Relaxed structures: F-43m BN(111)A on P4bm Ba2TiSi2O8(100)

8 cells of BN(111)A on 1 of Ba2TiSi2O8(100), with [10-1] along [001]; the film is strained by +1.0% and −3.5% in the plane and +0.2% along its normal. The learned potential PET-MAD placed the film on the substrate, for up to three pairs of terminations. DFT then relaxed up to 6 Å on each side of the interface, with the rest of the substrate held and the rest of the film rigid, and the same atoms of each slab alone.

The interface (72 B, 10 Ba, 72 N, 40 O, 10 Si and 5 Ti atoms), relaxed in r2SCAN+rVV10:
209
Lattice="5.1564 0 0 0 8.5344 0 0 0 56" pbc="T T F"
O 2.986 4.751 7.578
Ba 5.014 3.492 8.317
Si 2.449 5.61 8.804
O 0.863 5.601 9.003
O 3.02 7.144 9.085
O 3.089 4.696 10.148
Ti 2.59 0.077 10.16
O 3.157 1.969 10.158
O 0.936 0.11 10.442
O 0.938 3.299 10.922
Si 2.534 3.327 10.921
Ba 0.015 5.88 11.409
O 3.285 7.959 11.776
O 3.176 3.444 12.424
Ba 0.011 1.587 12.725
Si 2.621 7.442 13.183
O 1.043 7.458 13.237
O 3.326 6.033 13.569
O 3.251 0 14.228
O 1.063 4.267 14.228
Ti 2.764 4.267 14.228
O 3.326 2.501 14.887
O 1.052 1.073 15.301
Si 2.644 1.093 15.321
Ba 5.144 7.056 15.706
O 3.326 4.926 15.994
O 3.326 0.659 16.729
Ba 5.144 2.789 17.017
O 1.052 5.341 17.422
Si 2.644 5.36 17.402
O 3.326 6.768 17.836
O 1.063 0 18.495
Ti 2.764 0 18.495
O 3.251 4.267 18.495
O 3.326 1.766 19.154
O 1.052 3.194 19.569
Si 2.644 3.174 19.588
Ba 5.144 5.745 19.973
O 3.326 7.875 20.261
O 3.326 3.608 20.996
Ba 5.144 1.478 21.284
Si 2.644 7.441 21.669
O 1.052 7.461 21.689
O 3.326 6.033 22.103
O 3.251 0 22.762
O 1.063 4.267 22.762
Ti 2.764 4.267 22.762
O 3.326 2.501 23.421
O 1.041 1.093 23.804
Si 2.627 1.091 23.821
Ba 5.155 6.935 24.198
O 3.202 5.09 24.543
O 3.272 0.531 25.225
Ba 0.041 2.62 25.666
O 0.885 5.152 25.936
Si 2.482 5.141 25.998
O 2.906 3.678 26.675
O 0.853 8.345 26.654
O 3.039 6.462 26.846
Ti 2.543 8.389 26.84
O 2.941 1.385 27.847
Si 2.848 2.967 28.2
Ba 0.21 5.87 28.593
O 1.532 3.556 28.886
O 4.135 3.586 28.913
B 1.589 3.671 30.429
B 4.074 3.676 30.436
B 0.252 1.57 30.725
B 2.828 5.79 30.701
B 1.501 8.059 30.674
B 4.16 8.061 30.676
N 1.586 5.135 30.84
N 0.252 7.345 30.763
N 2.83 7.311 30.836
N 1.496 0.898 30.901
N 4.164 0.899 30.904
N 0.253 3.017 30.933
N 2.831 3.05 30.95
N 4.069 5.136 30.855
B 2.831 3.054 32.438
B 1.53 5.181 32.419
B 4.13 5.182 32.422
B 1.562 0.952 32.472
B 4.099 0.953 32.471
B 0.253 3.063 32.496
B 0.25 7.324 32.465
B 2.829 7.329 32.539
N 0.252 0.217 33.005
N 2.831 0.226 32.991
N 1.541 2.36 33.009
N 4.121 2.361 33.01
N 0.252 4.499 32.977
N 2.83 4.498 33.006
N 1.536 6.625 32.967
N 4.121 6.626 32.97
B 0.252 0.237 34.556
B 2.83 0.237 34.556
B 1.541 2.37 34.556
B 4.12 2.37 34.556
B 0.252 4.504 34.556
B 2.83 4.504 34.556
B 1.541 6.638 34.556
B 4.12 6.638 34.556
N 0.252 1.665 35.081
N 2.83 1.665 35.081
N 1.541 3.799 35.081
N 4.119 3.799 35.081
N 0.252 5.932 35.081
N 2.83 5.932 35.081
N 1.541 8.066 35.081
N 4.119 8.066 35.081
B 0.252 1.659 36.646
B 2.83 1.659 36.646
B 1.541 3.793 36.646
B 4.12 3.793 36.646
B 0.252 5.926 36.646
B 2.83 5.926 36.646
B 1.541 8.06 36.646
B 4.12 8.06 36.646
N 1.541 0.954 37.17
N 4.119 0.954 37.17
N 0.252 3.087 37.17
N 2.83 3.087 37.17
N 1.541 5.221 37.17
N 4.119 5.221 37.17
N 0.252 7.355 37.17
N 2.83 7.355 37.17
B 1.541 0.948 38.736
B 4.12 0.948 38.736
B 0.252 3.082 38.736
B 2.83 3.082 38.736
B 1.541 5.215 38.736
B 4.12 5.215 38.736
B 0.252 7.349 38.736
B 2.83 7.349 38.736
N 0.252 0.243 39.26
N 2.83 0.243 39.26
N 1.541 2.376 39.26
N 4.119 2.376 39.26
N 0.252 4.51 39.26
N 2.83 4.51 39.26
N 1.541 6.644 39.26
N 4.119 6.644 39.26
B 0.252 0.237 40.826
B 2.83 0.237 40.826
B 1.541 2.37 40.826
B 4.12 2.37 40.826
B 0.252 4.504 40.826
B 2.83 4.504 40.826
B 1.541 6.638 40.826
B 4.12 6.638 40.826
N 0.252 1.665 41.35
N 2.83 1.665 41.35
N 1.541 3.799 41.35
N 4.119 3.799 41.35
N 0.252 5.932 41.35
N 2.83 5.932 41.35
N 1.541 8.066 41.35
N 4.119 8.066 41.35
B 0.252 1.659 42.916
B 2.83 1.659 42.916
B 1.541 3.793 42.916
B 4.12 3.793 42.916
B 0.252 5.926 42.916
B 2.83 5.926 42.916
B 1.541 8.06 42.916
B 4.12 8.06 42.916
N 1.541 0.954 43.44
N 4.119 0.954 43.44
N 0.252 3.087 43.44
N 2.83 3.087 43.44
N 1.541 5.221 43.44
N 4.119 5.221 43.44
N 0.252 7.355 43.44
N 2.83 7.355 43.44
B 1.541 0.94 44.996
B 4.12 0.969 45.036
B 0.222 3.122 44.992
B 2.861 3.123 44.992
B 1.541 5.236 45.036
B 4.12 5.207 44.996
B 0.283 7.39 44.992
B 2.8 7.389 44.992
N 1.541 2.409 45.407
N 4.119 6.676 45.407
N 0.247 0.274 45.55
N 2.825 4.542 45.55
N 2.832 0.274 45.553
N 4.117 2.396 45.557
N 0.254 4.541 45.553
N 1.539 6.663 45.557
B 1.543 2.437 46.817
B 4.121 6.704 46.817
B 0.306 0.263 47.277
B 2.773 0.264 47.278
B 4.119 2.471 47.285
B 0.195 4.531 47.278
B 2.884 4.53 47.277
B 1.541 6.739 47.285
N 0.326 1.753 47.681
N 2.75 1.754 47.68
N 1.537 3.786 47.674
N 4.116 3.852 47.663
N 0.172 6.021 47.68
N 2.905 6.02 47.681
N 1.538 8.119 47.663
N 4.115 8.053 47.674
B 1.539 2.419 48.383
B 4.117 6.686 48.383

The strained slab of F-43m BN(111)A alone (72 B and 72 N atoms), relaxed in r2SCAN+rVV10:
144
Lattice="5.1564 0 0 0 8.5344 0 0 0 30.72" pbc="T T F"
B 0.285 1.519 6.519
B 1.635 3.73 6.512
B 4.091 3.731 6.511
B 2.864 5.786 6.52
B 1.513 7.998 6.512
B 4.215 7.997 6.512
N 1.529 0.861 6.693
N 4.198 0.859 6.694
N 0.285 3.01 6.693
N 2.863 3.023 6.688
N 1.621 5.127 6.693
N 4.107 5.128 6.693
N 0.286 7.291 6.689
N 2.864 7.277 6.694
B 1.588 0.896 8.27
B 4.141 0.897 8.272
B 2.864 3.006 8.272
B 1.561 5.164 8.27
B 4.165 5.165 8.27
B 0.284 7.273 8.273
B 0.286 3.023 8.351
B 2.864 7.29 8.353
N 0.286 0.182 8.837
N 2.865 0.191 8.812
N 1.575 2.318 8.814
N 4.154 2.319 8.815
N 2.863 4.449 8.837
N 0.285 4.458 8.812
N 1.575 6.587 8.814
N 4.152 6.586 8.815
B 0.284 0.199 10.384
B 2.862 0.199 10.384
B 1.573 2.333 10.384
B 4.152 2.333 10.384
B 0.284 4.466 10.384
B 2.862 4.466 10.384
B 1.573 6.6 10.384
B 4.152 6.6 10.384
N 0.284 1.627 10.908
N 2.862 1.627 10.908
N 1.573 3.761 10.908
N 4.151 3.761 10.908
N 0.284 5.895 10.908
N 2.862 5.895 10.908
N 1.573 8.028 10.908
N 4.151 8.028 10.908
B 0.284 1.621 12.473
B 2.862 1.621 12.473
B 1.573 3.755 12.473
B 4.152 3.755 12.473
B 0.284 5.889 12.473
B 2.862 5.889 12.473
B 1.573 8.022 12.473
B 4.152 8.022 12.473
N 1.573 0.916 12.998
N 4.151 0.916 12.998
N 0.284 3.05 12.998
N 2.862 3.05 12.998
N 1.573 5.183 12.998
N 4.151 5.183 12.998
N 0.284 7.317 12.998
N 2.862 7.317 12.998
B 1.573 0.91 14.563
B 4.152 0.91 14.563
B 0.284 3.044 14.563
B 2.862 3.044 14.563
B 1.573 5.177 14.563
B 4.152 5.177 14.563
B 0.284 7.311 14.563
B 2.862 7.311 14.563
N 0.284 0.205 15.088
N 2.862 0.205 15.088
N 1.573 2.339 15.088
N 4.151 2.339 15.088
N 0.284 4.472 15.088
N 2.862 4.472 15.088
N 1.573 6.606 15.088
N 4.151 6.606 15.088
B 0.284 0.199 16.653
B 2.862 0.199 16.653
B 1.573 2.333 16.653
B 4.152 2.333 16.653
B 0.284 4.466 16.653
B 2.862 4.466 16.653
B 1.573 6.6 16.653
B 4.152 6.6 16.653
N 0.284 1.627 17.178
N 2.862 1.627 17.178
N 1.573 3.761 17.178
N 4.151 3.761 17.178
N 0.284 5.895 17.178
N 2.862 5.895 17.178
N 1.573 8.028 17.178
N 4.151 8.028 17.178
B 0.284 1.621 18.743
B 2.862 1.621 18.743
B 1.573 3.755 18.743
B 4.152 3.755 18.743
B 0.284 5.889 18.743
B 2.862 5.889 18.743
B 1.573 8.022 18.743
B 4.152 8.022 18.743
N 1.573 0.916 19.267
N 4.151 0.916 19.267
N 0.284 3.05 19.267
N 2.862 3.05 19.267
N 1.573 5.183 19.267
N 4.151 5.183 19.267
N 0.284 7.317 19.267
N 2.862 7.317 19.267
B 1.573 0.903 20.823
B 0.254 3.084 20.819
B 2.893 3.085 20.819
B 4.152 5.17 20.823
B 0.315 7.352 20.819
B 2.832 7.351 20.819
B 4.152 0.931 20.864
B 1.573 5.198 20.864
N 1.573 2.371 21.235
N 4.151 6.638 21.235
N 0.279 0.237 21.377
N 2.864 0.236 21.38
N 4.149 2.358 21.384
N 0.286 4.504 21.38
N 2.857 4.504 21.377
N 1.571 6.626 21.384
B 1.575 2.399 22.644
B 4.153 6.666 22.644
B 0.338 0.225 23.105
B 2.805 0.226 23.105
B 4.151 2.434 23.112
B 0.227 4.493 23.105
B 2.916 4.493 23.105
B 1.573 6.701 23.112
N 0.358 1.715 23.508
N 2.782 1.716 23.508
N 1.569 3.748 23.502
N 4.148 3.814 23.491
N 0.204 5.983 23.508
N 2.937 5.982 23.508
N 4.147 8.015 23.502
N 1.57 8.082 23.491
B 1.571 2.381 24.21
B 4.149 6.649 24.21
